Relaxed surfaces of LaNb2Ge2 (I4/mmm)

Miller indices refer to the conventional cell with roughly a = 4.1 Å, c = 12.1 Å. A slab's termination, or an adsorbate's site, needn't be the most stable one. Unless it was free, the lattice is the bulk crystal's, which may come from another functional.

A (001) slab (12 Ge, 6 La and 12 Nb atoms), relaxed in PBEsol:
30
Lattice="4.0849 0 0 0 8.1699 0 0 0 33.839" pbc="T T F"
La 0 8.167 8.09
Ge 2.042 2.028 9.087
Ge 2.042 6.139 9.088
Nb 0 2.034 10.847
Nb 2.042 4.084 10.817
Nb 2.042 0 10.902
Nb 0 6.135 10.85
Ge 0 0.001 12.624
Ge 0 4.083 12.559
La 2.042 2.052 13.868
La 2.042 6.118 13.871
Ge 0 0.001 15.187
Ge 0 4.083 15.168
Nb 2.042 0.004 16.92
Nb 0 2.047 16.926
Nb 2.042 4.081 16.913
Nb 0 6.123 16.919
Ge 2.042 2.044 18.671
Ge 2.042 6.126 18.652
La 0 0.009 19.967
La 0 4.076 19.971
Ge 2.042 6.127 21.215
Ge 2.042 2.044 21.28
Nb 0 6.128 22.937
Nb 0 2.043 23.022
Nb 2.042 4.093 22.992
Nb 2.042 8.163 22.989
Ge 0 4.099 24.752
Ge 0 8.158 24.751
La 2.042 6.13 25.749

A (001) slab (6 Ge, 3 La and 6 Nb atoms), relaxed in PBEsol with the first 7 atoms held:
15
Lattice="4.0849 0 0 0 4.0849 0 0 0 32.5448" pbc="T T F"
Ge 0 0 12.592
La 2.042 2.042 13.886
Ge 0 0 15.18
Nb 2.042 0 16.919
Nb 0 2.042 16.919
Ge 2.042 2.042 18.659
La 0 0 19.953
La 0 0 8.012
Ge 2.042 2.042 9.013
Nb 2.042 0 10.84
Nb 0 2.042 10.84
Ge 2.042 2.042 21.239
Nb 2.042 0 22.97
Nb 0 2.042 22.97
Ge 0 0 24.562

A (103) slab (10 Ge, 5 La and 10 Nb atoms), relaxed in PBEsol:
25
Lattice="4.0849 0 0 -2.0425 8.6224 0 0 0 28.5729" pbc="T T F"
Ge 0 7.907 8.014
Nb 2.042 1.84 8.07
La 2.042 5.705 8.547
Ge 0 3.281 8.851
Nb 0 0.578 9.387
Nb 0 7.822 10.743
Ge 0 5.127 10.837
La 2.042 2.791 11.399
Ge 0 0.456 12.014
Nb 2.042 6.39 12.091
Nb 0 4.957 13.535
Ge 0 2.295 13.801
La 0 8.536 14.286
Ge 2.042 6.154 14.772
Nb 2.042 3.493 15.038
Nb 0 2.059 16.482
Ge 2.042 7.994 16.559
La 0 5.658 17.174
Ge 2.042 3.323 17.736
Nb 2.042 0.628 17.83
Nb 2.042 7.872 19.186
Ge 2.042 5.168 19.722
La 0 2.745 20.026
Nb 0 6.61 20.503
Ge 2.042 0.543 20.559

A (105) slab (24 Ge, 12 La and 24 Nb atoms), relaxed in PBEsol:
60
Lattice="8.1699 0 0 -2.0425 11.8782 0 0 0 28.1573" pbc="T T F"
Ge 2.078 2.292 7.923
Ge 6.092 2.295 7.92
La -0.001 0.124 7.956
Nb 2.04 4.766 8.515
Nb 6.133 4.769 8.519
Nb -0.002 3.204 9.504
Nb 4.085 3.209 9.496
Ge 0.005 5.957 9.66
Ge 4.082 5.958 9.652
La 2.045 8.39 9.913
Ge -0.026 10.687 9.867
Ge 4.11 10.689 9.866
La 6.126 8.354 9.957
Nb 2.039 1.46 10.482
Nb 6.131 1.462 10.482
Nb 2.042 11.618 11.445
Nb 6.127 11.642 11.479
Ge 0.001 2.418 12.006
Ge 4.084 2.387 11.979
La 2.049 4.832 11.967
La 6.121 4.834 11.97
Ge 0.007 7.264 12.029
Ge 4.078 7.265 12.024
Nb -0.004 9.923 12.498
Nb 4.089 9.924 12.496
Nb 6.124 8.152 13.549
Nb 2.046 8.163 13.552
Ge 2.043 10.805 14
Ge 6.128 10.787 14.005
La 2.043 1.341 14.079
La 6.127 1.343 14.078
Ge 0 3.776 14.153
Ge 4.085 3.758 14.157
Nb 0.004 6.41 14.608
Nb 4.081 6.4 14.606
Nb 2.038 4.638 15.661
Nb 6.131 4.64 15.659
Ge 2.049 7.298 16.133
Ge 6.12 7.298 16.128
Ge -0.001 0.266 16.152
Ge 4.086 0.298 16.179
La 0.007 9.728 16.187
La 4.078 9.731 16.19
Nb 0 2.921 16.679
Nb 4.085 2.945 16.712
Nb 2.039 1.223 17.675
Nb 6.131 1.224 17.676
La 0.001 6.208 18.201
La 4.083 6.172 18.245
Ge 2.017 3.874 18.291
Ge 6.153 3.875 18.29
Ge 2.045 8.604 18.505
Ge 6.123 8.606 18.497
Nb 2.043 11.354 18.661
Nb 6.129 11.358 18.654
Nb -0.005 9.793 19.639
Nb 4.088 9.796 19.642
Ge 2.078 0.389 20.238
Ge 6.092 0.393 20.234
La 0.001 2.56 20.202

A (116) slab (14 Ge, 7 La and 14 Nb atoms), relaxed in PBEsol:
35
Lattice="5.777 0 0 0 10.5778 0 0 0 26.7719" pbc="T T F"
Ge 0 4.211 7.802
La 0 1.2 8.468
Nb 1.33 6.313 8.587
Nb 4.447 6.313 8.587
Ge 0 8.617 8.83
Ge 2.888 1.771 9.382
La 2.888 9.284 10.037
Nb 1.461 3.984 10.112
Nb 4.316 3.984 10.112
Ge 2.888 6.203 10.696
Ge 0 10.063 11.085
Nb 1.451 1.655 11.727
Nb 4.325 1.655 11.727
La 0 6.96 11.735
Ge 0 3.85 12.346
Ge 2.888 7.708 12.784
La 2.888 4.592 13.386
Nb 1.437 9.881 13.386
Nb 4.34 9.881 13.386
Ge 2.888 1.476 13.988
Ge 0 5.333 14.426
La 0 2.223 15.036
Nb 1.451 7.528 15.045
Nb 4.325 7.528 15.045
Ge 0 9.698 15.687
Ge 2.888 2.98 16.076
Nb 1.461 5.199 16.66
Nb 4.316 5.199 16.66
La 2.888 10.478 16.735
Ge 2.888 7.413 17.39
Ge 0 0.566 17.942
Nb 1.33 2.87 18.185
Nb 4.447 2.87 18.185
La 0 7.983 18.304
Ge 0 4.973 18.969
